Relaxed structures from a DFT study of I on Mo's site in Mo (Im-3m)

They can include metastable forms and reference structures, such as a clean host or a free molecule. Learned potentials proposed many of the starting structures, and made any amorphous part.

A periodic cell (IMo215), relaxed in r2SCAN:
216
Lattice="-9.4532 9.4532 9.4532 9.4532 -9.4532 9.4532 9.4532 9.4532 -9.4532" pbc="T T T"
Mo 7.848 7.848 -7.848
Mo 6.302 6.302 -6.302
Mo 9.453 6.294 -6.294
Mo 6.294 9.453 -6.294
Mo 4.727 4.727 -4.727
Mo 7.879 4.726 -4.726
Mo 11.027 4.726 -4.726
Mo 4.726 7.879 -4.726
Mo 7.874 7.874 -4.715
Mo 4.726 11.027 -4.726
Mo 3.152 3.152 -3.152
Mo 6.3 3.151 -3.151
Mo 12.606 3.151 -3.151
Mo 3.151 6.3 -3.151
Mo 6.302 6.302 -3.153
Mo 3.151 12.606 -3.151
Mo 9.453 3.15 -3.15
Mo 9.453 6.3 -3.147
Mo 3.15 9.453 -3.15
Mo 6.3 9.453 -3.147
Mo 1.605 1.605 -1.605
Mo 4.738 1.58 -1.58
Mo 7.878 1.575 -1.575
Mo 11.028 1.575 -1.575
Mo 14.168 1.58 -1.58
Mo 1.58 4.738 -1.58
Mo 4.727 4.727 -1.574
Mo 7.878 4.727 -1.575
Mo 11.029 4.727 -1.575
Mo 1.575 7.878 -1.575
Mo 4.727 7.878 -1.575
Mo 7.878 7.878 -1.575
Mo 1.575 11.028 -1.575
Mo 4.727 11.029 -1.575
Mo 1.58 14.168 -1.58
I 0 0 0
Mo 3.204 0 0
Mo 6.3 0 0
Mo 9.453 0 0
Mo 12.606 0 0
Mo 15.703 0 0
Mo 0 3.204 0
Mo 3.159 3.159 0
Mo 6.306 3.153 0
Mo 9.453 3.151 0
Mo 12.601 3.153 0
Mo 0 6.3 0
Mo 3.153 6.306 0
Mo 6.304 6.304 0
Mo 9.453 6.302 0
Mo 0 9.453 0
Mo 3.151 9.453 0
Mo 6.302 9.453 0
Mo 0 12.606 0
Mo 3.153 12.601 0
Mo 0 15.703 0
Mo 1.605 -1.605 1.605
Mo 4.738 -1.58 1.58
Mo 7.878 -1.575 1.575
Mo 11.028 -1.575 1.575
Mo 14.168 -1.58 1.58
Mo -1.605 1.605 1.605
Mo 1.605 1.605 1.605
Mo 4.738 1.58 1.58
Mo 7.878 1.575 1.575
Mo 11.028 1.575 1.575
Mo 14.168 1.58 1.58
Mo -1.58 4.738 1.58
Mo 1.58 4.738 1.58
Mo 4.727 4.727 1.574
Mo 7.878 4.727 1.575
Mo 11.029 4.727 1.575
Mo -1.575 7.878 1.575
Mo 1.575 7.878 1.575
Mo 4.727 7.878 1.575
Mo 7.878 7.878 1.575
Mo -1.575 11.028 1.575
Mo 1.575 11.028 1.575
Mo 4.727 11.029 1.575
Mo -1.58 14.168 1.58
Mo 1.58 14.168 1.58
Mo 9.453 -3.15 3.15
Mo 9.453 3.15 3.15
Mo 9.453 6.3 3.147
Mo -3.15 9.453 3.15
Mo 3.15 9.453 3.15
Mo 6.3 9.453 3.147
Mo 3.152 -3.152 3.152
Mo 6.3 -3.151 3.151
Mo 12.606 -3.151 3.151
Mo 0 0 3.204
Mo 3.159 0 3.159
Mo 6.306 0 3.153
Mo 9.453 0 3.151
Mo 12.601 0 3.153
Mo -3.152 3.152 3.152
Mo 0 3.159 3.159
Mo 3.152 3.152 3.152
Mo 6.3 3.151 3.151
Mo 12.606 3.151 3.151
Mo -3.151 6.3 3.151
Mo 0 6.306 3.153
Mo 3.151 6.3 3.151
Mo 6.302 6.302 3.153
Mo 0 9.453 3.151
Mo -3.151 12.606 3.151
Mo 0 12.601 3.153
Mo 3.151 12.606 3.151
Mo 4.727 -4.727 4.727
Mo 7.879 -4.726 4.726
Mo 11.027 -4.726 4.726
Mo 1.58 -1.58 4.738
Mo 4.727 -1.574 4.727
Mo 7.878 -1.575 4.727
Mo 11.029 -1.575 4.727
Mo -1.58 1.58 4.738
Mo 1.58 1.58 4.738
Mo 4.727 1.574 4.727
Mo 7.878 1.575 4.727
Mo 11.029 1.575 4.727
Mo -4.727 4.727 4.727
Mo -1.574 4.727 4.727
Mo 1.574 4.727 4.727
Mo 4.727 4.727 4.727
Mo 7.879 4.726 4.726
Mo 11.027 4.726 4.726
Mo -4.726 7.879 4.726
Mo -1.575 7.878 4.727
Mo 1.575 7.878 4.727
Mo 4.726 7.879 4.726
Mo 7.874 7.874 4.715
Mo -4.726 11.027 4.726
Mo -1.575 11.029 4.727
Mo 1.575 11.029 4.727
Mo 4.726 11.027 4.726
Mo 6.302 -6.302 6.302
Mo 9.453 -6.294 6.294
Mo 3.151 -3.151 6.3
Mo 6.302 -3.153 6.302
Mo 9.453 -3.147 6.3
Mo 0 0 6.3
Mo 3.153 0 6.306
Mo 6.304 0 6.304
Mo 9.453 0 6.302
Mo 9.453 3.147 6.3
Mo -3.151 3.151 6.3
Mo 0 3.153 6.306
Mo 3.151 3.151 6.3
Mo 6.302 3.153 6.302
Mo -6.302 6.302 6.302
Mo -3.153 6.302 6.302
Mo 0 6.304 6.304
Mo 3.153 6.302 6.302
Mo 6.302 6.302 6.302
Mo 9.453 6.294 6.294
Mo -6.294 9.453 6.294
Mo -3.147 9.453 6.3
Mo 0 9.453 6.302
Mo 3.147 9.453 6.3
Mo 6.294 9.453 6.294
Mo 7.848 -7.848 7.848
Mo -7.848 7.848 7.848
Mo 7.848 7.848 7.848
Mo 4.726 -4.726 7.879
Mo 7.874 -4.715 7.874
Mo 1.575 -1.575 7.878
Mo 4.727 -1.575 7.878
Mo 7.878 -1.575 7.878
Mo -1.575 1.575 7.878
Mo 1.575 1.575 7.878
Mo 4.727 1.575 7.878
Mo 7.878 1.575 7.878
Mo -4.726 4.726 7.879
Mo -1.575 4.727 7.878
Mo 1.575 4.727 7.878
Mo 4.726 4.726 7.879
Mo 7.874 4.715 7.874
Mo -4.715 7.874 7.874
Mo -1.575 7.878 7.878
Mo 1.575 7.878 7.878
Mo 4.715 7.874 7.874
Mo 6.294 -6.294 9.453
Mo 3.15 -3.15 9.453
Mo 6.3 -3.147 9.453
Mo 0 0 9.453
Mo 3.151 0 9.453
Mo 6.302 0 9.453
Mo -3.15 3.15 9.453
Mo 3.15 3.15 9.453
Mo 6.3 3.147 9.453
Mo 0 3.151 9.453
Mo -6.294 6.294 9.453
Mo -3.147 6.3 9.453
Mo 0 6.302 9.453
Mo 3.147 6.3 9.453
Mo 6.294 6.294 9.453
Mo 4.726 -4.726 11.027
Mo 1.575 -1.575 11.028
Mo 4.727 -1.575 11.029
Mo -1.575 1.575 11.028
Mo 1.575 1.575 11.028
Mo 4.727 1.575 11.029
Mo -4.726 4.726 11.027
Mo -1.575 4.727 11.029
Mo 1.575 4.727 11.029
Mo 4.726 4.726 11.027
Mo 3.151 -3.151 12.606
Mo 0 0 12.606
Mo 3.153 0 12.601
Mo -3.151 3.151 12.606
Mo 0 3.153 12.601
Mo 3.151 3.151 12.606
Mo 1.58 -1.58 14.168
Mo -1.58 1.58 14.168
Mo 1.58 1.58 14.168
Mo 0 0 15.703
